Relaxed structures: Pm-3m CoAl(110) on P4/mmm FePt(001)

2 cells of CoAl(110) on 3 of FePt(001), with [001] along [100]; the film is strained by +2.7% and −3.2% in the plane and +0.7% along its normal. The learned potential PET-MAD placed the film on the substrate, for up to three pairs of terminations. DFT then relaxed up to 6 Å on each side of the interface, with the rest of the substrate held and the rest of the film rigid, and the same atoms of each slab alone.

The interface (12 Al, 12 Co, 12 Fe and 12 Pt atoms), relaxed in r2SCAN+rVV10:
48
Lattice="2.7272 0 0 0 8.1816 0 0 0 38.4" pbc="T T F"
Pt 1.364 1.364 6.648
Pt 1.364 4.091 6.648
Pt 1.364 6.818 6.648
Fe 0 0 8.502
Fe 0 2.727 8.502
Fe 0 5.454 8.502
Pt 1.364 1.364 10.357
Pt 1.364 4.091 10.357
Pt 1.364 6.818 10.357
Fe 0 0 12.211
Fe 0 2.727 12.211
Fe 0 5.454 12.211
Pt 1.364 1.364 14.066
Pt 1.364 4.091 14.066
Pt 1.364 6.818 14.066
Fe 0 0 15.92
Fe 0 2.679 15.892
Fe 0 5.503 15.893
Pt 1.363 4.091 17.652
Pt 1.364 1.361 17.787
Pt 1.364 6.821 17.788
Fe 2.727 2.8 19.549
Fe 2.726 5.381 19.549
Fe 0.002 0.001 19.609
Al 1.367 4.089 21.545
Co 0.004 1.986 21.671
Co 0.004 6.191 21.672
Al 1.367 8.179 21.764
Co 0.004 4.088 23.639
Al 1.368 2.054 23.678
Al 1.368 6.123 23.678
Co 0.004 8.179 23.749
Co 0.004 2.048 25.692
Al 1.368 4.088 25.672
Co 0.004 6.128 25.692
Al 1.368 8.179 25.713
Al 1.367 2.043 27.705
Co 0.005 4.089 27.694
Al 1.367 6.134 27.705
Co 0.005 8.179 27.694
Co 0.004 2.042 29.664
Al 1.368 4.088 29.704
Co 0.004 6.133 29.664
Al 1.368 8.178 29.704
Co 0.005 0.001 31.611
Co 0.005 4.092 31.611
Al 1.368 2.048 31.771
Al 1.368 6.139 31.771

The strained slab of Pm-3m CoAl(110) alone (12 Al and 12 Co atoms), relaxed in r2SCAN+rVV10:
24
Lattice="2.7272 0 0 0 8.1816 0 0 0 24" pbc="T T F"
Al 1.37 4.089 6.896
Al 1.37 8.18 6.896
Co 0.007 2.044 7.068
Co 0.007 6.135 7.068
Al 1.37 2.043 8.983
Co 0.006 4.088 9.009
Al 1.37 6.134 8.983
Co 0.006 8.179 9.009
Co 0.006 2.043 11
Al 1.37 4.088 10.987
Co 0.006 6.134 11
Al 1.37 8.179 10.987
Al 1.37 2.043 13.002
Co 0.007 4.089 12.991
Al 1.37 6.134 13.002
Co 0.007 8.179 12.991
Co 0.007 2.042 14.962
Al 1.37 4.088 15.002
Co 0.007 6.133 14.962
Al 1.37 8.178 15.002
Co 0.007 0.001 16.908
Co 0.007 4.092 16.908
Al 1.37 2.048 17.068
Al 1.37 6.139 17.068

The interface (12 Al, 12 Co, 12 Fe and 12 Pt atoms), relaxed in r2SCAN+rVV10:
48
Lattice="2.7272 0 0 0 8.1816 0 0 0 38.4" pbc="T T F"
Fe 0 0 6.574
Fe 0 2.727 6.574
Fe 0 5.454 6.574
Pt 1.364 1.364 8.429
Pt 1.364 4.091 8.429
Pt 1.364 6.818 8.429
Fe 0 0 10.283
Fe 0 2.727 10.283
Fe 0 5.454 10.283
Pt 1.364 1.364 12.138
Pt 1.364 4.091 12.138
Pt 1.364 6.818 12.138
Fe 0 0 13.992
Fe 0 2.727 13.992
Fe 0 5.454 13.992
Pt 1.365 6.822 15.845
Pt 1.365 1.358 15.857
Pt 1.365 4.104 15.852
Fe 0.002 2.739 17.654
Fe 0.003 5.516 17.723
Fe 0.003 8.131 17.726
Pt 1.367 1.4 19.458
Pt 1.367 4.083 19.466
Pt 1.368 6.826 19.64
Al 0.008 2.797 21.48
Co 1.372 0.714 21.807
Co 1.372 4.892 21.795
Al 0.008 6.897 21.768
Co 1.373 2.812 23.65
Al 0.009 4.85 23.746
Al 0.009 0.774 23.753
Co 1.373 6.902 23.784
Al 0.009 2.816 25.708
Co 1.373 0.773 25.754
Co 1.373 4.857 25.751
Al 0.009 6.905 25.758
Co 1.373 2.816 27.745
Co 1.373 6.907 27.745
Al 0.009 0.77 27.757
Al 0.009 4.861 27.757
Co 1.373 0.769 29.716
Co 1.373 4.86 29.716
Al 0.009 2.815 29.756
Al 0.009 6.906 29.756
Co 1.373 2.819 31.663
Co 1.373 6.91 31.663
Al 0.009 0.775 31.822
Al 0.009 4.866 31.822
